Relaxed structures: P4mm BaTiO3(210) on Cmcm SnSe(010)

1 cell of BaTiO3(210) on 2 of SnSe(010), with [001] along [001]; the film is strained by +4.7% and −4.3% in the plane and +0.2% along its normal. The learned potential PET-MAD placed the film on the substrate, for up to three pairs of terminations. DFT then relaxed up to 6 Å on each side of the interface, with the rest of the substrate held and the rest of the film rigid, and the same atoms of each slab alone.

The interface (11 Ba, 33 O, 16 Se, 16 Sn and 11 Ti atoms), relaxed in r2SCAN+rVV10:
87
Lattice="4.2284 0 0 0 8.5105 0 0 0 56" pbc="T T F"
Sn 0.921 4.089 6.873
Sn 0.921 8.344 6.873
Se 3.192 2.057 7.119
Se 3.192 6.312 7.119
Se 1.073 4.179 9.574
Se 1.073 8.434 9.574
Sn 3.019 1.94 9.822
Sn 3.019 6.195 9.822
Sn 1.057 2.128 12.81
Sn 1.057 6.383 12.81
Se 3.171 0 13.056
Se 3.171 4.255 13.056
Se 1.057 2.128 15.516
Se 1.057 6.383 15.516
Sn 3.171 0 15.762
Sn 3.171 4.255 15.762
Sn 1.057 0 18.679
Sn 1.057 4.255 18.679
Se 3.171 2.128 18.925
Se 3.171 6.383 18.925
Se 1.057 0 21.385
Se 1.057 4.255 21.385
Sn 3.171 2.128 21.631
Sn 3.171 6.383 21.631
Sn 1.087 6.948 24.548
Se 3.199 0.235 24.664
Sn 1.086 2.448 24.719
Se 3.203 4.425 24.808
Sn 3.212 4.753 27.364
Se 1.097 6.624 27.397
Se 1.084 2.352 27.486
Sn 3.171 0.433 27.843
O 3.077 0.621 29.958
Ba 1.132 4.526 30.183
O 3.232 6.171 31.11
O 0.972 2.016 31.16
Ti 3.399 1.867 31.256
Ba 1.227 7.845 31.624
O 3.107 3.652 31.738
Ti 3.378 5.365 32.744
O 3.189 0.989 32.828
O 0.991 5.297 32.784
O 3.126 6.97 33.734
Ba 1.211 2.751 33.776
O 0.98 0.136 34.578
Ti 3.412 0.105 34.646
O 3.219 4.359 34.612
O 3.165 1.818 35.499
Ba 1.205 6.073 35.468
O 0.997 3.531 36.387
Ti 3.4 3.53 36.387
O 3.216 7.785 36.388
Ba 1.205 0.976 37.277
O 3.174 5.232 37.281
O 3.216 2.679 38.171
O 0.997 6.935 38.17
Ti 3.4 6.934 38.169
O 3.174 0.126 39.063
Ba 1.205 4.38 39.059
O 0.997 1.829 39.953
Ti 3.4 1.827 39.952
O 3.216 6.083 39.953
O 3.174 3.53 40.846
Ba 1.205 7.784 40.842
O 3.216 0.977 41.736
O 0.997 5.233 41.735
Ti 3.4 5.232 41.734
Ba 1.205 2.678 42.624
O 3.174 6.934 42.628
O 0.997 0.127 43.518
Ti 3.4 0.125 43.517
O 3.216 4.381 43.518
O 3.147 1.847 44.449
Ba 1.206 6.111 44.432
Ti 3.403 3.577 45.243
O 3.207 7.814 45.23
O 0.972 3.506 45.358
O 3.129 5.196 46.124
Ba 1.203 0.88 46.15
O 1 6.869 47.018
Ti 3.408 6.805 47.202
O 3.188 2.707 47.287
O 3.199 0.11 47.968
Ba 1.191 4.486 48.135
Ti 3.361 1.657 48.712
O 3.274 5.859 48.68
O 0.897 1.895 49.115

The strained slab of P4mm BaTiO3(210) alone (11 Ba, 33 O and 11 Ti atoms), relaxed in r2SCAN+rVV10:
55
Lattice="4.2284 0 0 0 8.5105 0 0 0 32" pbc="T T F"
O 3.129 0.55 6.476
Ba 1.148 4.534 6.695
O 3.235 6.144 7.446
O 1.013 2.092 7.496
Ti 3.398 1.826 7.613
Ba 1.245 7.902 7.993
O 3.13 3.692 8.089
O 1.006 5.311 9.143
Ti 3.378 5.376 9.126
O 3.212 1.032 9.254
Ba 1.217 2.752 10.145
O 3.138 6.986 10.092
O 0.993 0.148 10.964
Ti 3.424 0.127 11.018
O 3.228 4.379 10.968
Ba 1.216 6.091 11.844
O 3.174 1.835 11.889
O 1.004 3.544 12.761
Ti 3.407 3.543 12.76
O 3.223 7.798 12.762
Ba 1.212 0.989 13.65
O 3.181 5.245 13.654
O 3.223 2.692 14.544
O 1.004 6.948 14.544
Ti 3.407 6.947 14.543
O 3.181 0.139 15.437
Ba 1.212 4.393 15.433
O 1.004 1.842 16.326
Ti 3.407 1.841 16.325
O 3.223 6.096 16.327
O 3.181 3.543 17.22
Ba 1.212 7.797 17.215
O 3.223 0.99 18.109
O 1.004 5.246 18.109
Ti 3.407 5.245 18.108
Ba 1.212 2.691 18.998
O 3.181 6.947 19.002
O 1.004 0.14 19.891
Ti 3.407 0.138 19.891
O 3.223 4.394 19.892
O 3.155 1.86 20.823
Ba 1.213 6.124 20.806
Ti 3.41 3.59 21.617
O 3.215 7.827 21.604
O 0.979 3.519 21.731
Ba 1.21 0.893 22.524
O 3.136 5.208 22.497
O 1.007 6.882 23.392
Ti 3.416 6.818 23.576
O 3.195 2.72 23.661
O 3.206 0.123 24.342
Ba 1.199 4.499 24.508
Ti 3.369 1.671 25.086
O 3.282 5.872 25.053
O 0.904 1.908 25.489

The interface (11 Ba, 33 O, 16 Se, 16 Sn and 11 Ti atoms), relaxed in r2SCAN+rVV10:
87
Lattice="4.2284 0 0 0 8.5105 0 0 0 56" pbc="T T F"
Sn 0.921 4.089 7.062
Sn 0.921 8.344 7.062
Se 3.192 2.057 7.308
Se 3.192 6.312 7.308
Se 1.073 4.179 9.763
Se 1.073 8.434 9.763
Sn 3.019 1.94 10.011
Sn 3.019 6.195 10.011
Sn 1.057 2.128 12.999
Sn 1.057 6.383 12.999
Se 3.171 0 13.245
Se 3.171 4.255 13.245
Se 1.057 2.128 15.705
Se 1.057 6.383 15.705
Sn 3.171 0 15.951
Sn 3.171 4.255 15.951
Sn 1.057 0 18.868
Sn 1.057 4.255 18.868
Se 3.171 2.128 19.114
Se 3.171 6.383 19.114
Se 1.057 0 21.574
Se 1.057 4.255 21.574
Sn 3.171 2.128 21.82
Sn 3.171 6.383 21.82
Sn 1.184 2.532 24.617
Sn 1.235 6.478 24.853
Se 3.301 4.332 24.984
Se 3.318 8.46 25.087
Se 1.157 2.214 27.31
Sn 3.192 0.456 27.603
Se 1.258 6.465 27.634
Sn 3.398 4.662 28.309
O 1.258 0.996 30.247
O 3.538 5.439 30.307
Ti 3.73 1.181 30.393
Ba 1.487 6.934 30.967
O 3.469 2.789 31.094
O 3.487 0.138 31.865
Ti 3.733 4.512 31.942
O 1.289 4.499 32.053
Ba 1.528 1.953 32.886
O 3.448 6.174 32.899
O 1.287 7.858 33.724
O 3.522 3.585 33.789
Ti 3.715 7.816 33.792
O 3.474 1.03 34.614
Ba 1.519 5.28 34.646
O 1.31 2.739 35.535
Ti 3.713 2.738 35.535
O 3.529 6.994 35.536
Ba 1.519 0.184 36.425
O 3.487 4.44 36.429
O 3.529 1.887 37.319
O 1.31 6.143 37.318
Ti 3.713 6.142 37.317
Ba 1.519 3.588 38.207
O 3.487 7.844 38.211
O 1.31 1.037 39.1
Ti 3.713 1.036 39.1
O 3.529 5.292 39.101
O 3.487 2.738 39.994
Ba 1.519 6.992 39.99
O 3.529 0.185 40.884
O 1.31 4.441 40.883
Ti 3.713 4.44 40.882
Ba 1.519 1.886 41.772
O 3.487 6.142 41.776
O 3.529 3.589 42.666
O 1.31 7.845 42.666
Ti 3.713 7.844 42.665
O 3.487 1.036 43.559
Ba 1.519 5.29 43.555
Ti 3.732 2.752 44.423
O 3.528 7.003 44.444
O 1.299 2.732 44.464
Ba 1.532 0.123 45.281
O 3.432 4.404 45.329
O 3.521 1.844 46.176
Ti 3.686 6.014 46.296
O 1.307 6.076 46.276
O 3.436 7.701 47.333
Ba 1.559 3.489 47.423
Ti 3.713 1.06 47.825
O 1.318 0.787 47.963
O 3.53 5.251 47.975
Ba 1.461 6.842 48.729
O 3.446 2.374 48.924

The strained slab of P4mm BaTiO3(210) alone (11 Ba, 33 O and 11 Ti atoms), relaxed in r2SCAN+rVV10:
55
Lattice="4.2284 0 0 0 8.5105 0 0 0 32" pbc="T T F"
O 1.262 0.891 6.487
Ti 3.735 1.143 6.899
O 3.65 5.465 6.945
Ba 1.562 6.839 7.512
O 3.569 2.691 7.647
O 3.566 0.098 8.327
Ti 3.782 4.513 8.415
O 1.374 4.444 8.601
Ba 1.576 1.923 9.467
O 3.508 6.12 9.498
O 1.351 7.808 10.263
O 3.585 3.497 10.389
Ti 3.777 7.74 10.386
O 3.528 0.957 11.166
Ba 1.579 5.2 11.194
O 1.374 2.679 12.105
Ti 3.777 2.678 12.104
O 3.593 6.933 12.105
Ba 1.582 0.124 12.994
O 3.551 4.38 12.998
O 3.593 1.827 13.888
O 1.374 6.083 13.887
Ti 3.777 6.082 13.887
Ba 1.582 3.528 14.777
O 3.551 7.784 14.781
O 1.374 0.977 15.67
Ti 3.777 0.975 15.669
O 3.593 5.231 15.671
O 3.551 2.678 16.563
Ba 1.582 6.932 16.559
O 3.593 0.125 17.453
O 1.374 4.381 17.452
Ti 3.777 4.38 17.452
Ba 1.582 1.826 18.342
O 3.551 6.082 18.346
O 3.593 3.529 19.236
O 1.374 7.785 19.235
Ti 3.777 7.784 19.234
O 3.551 0.976 20.128
Ba 1.582 5.23 20.124
O 1.363 2.672 21.033
Ti 3.795 2.692 20.993
O 3.592 6.943 21.013
Ba 1.596 0.063 21.851
O 3.496 4.344 21.899
O 3.585 1.783 22.745
O 1.371 6.016 22.845
Ti 3.75 5.954 22.865
O 3.5 7.641 23.902
Ba 1.623 3.429 23.993
Ti 3.776 0.999 24.395
O 1.382 0.727 24.532
O 3.593 5.191 24.545
Ba 1.524 6.781 25.298
O 3.51 2.314 25.494
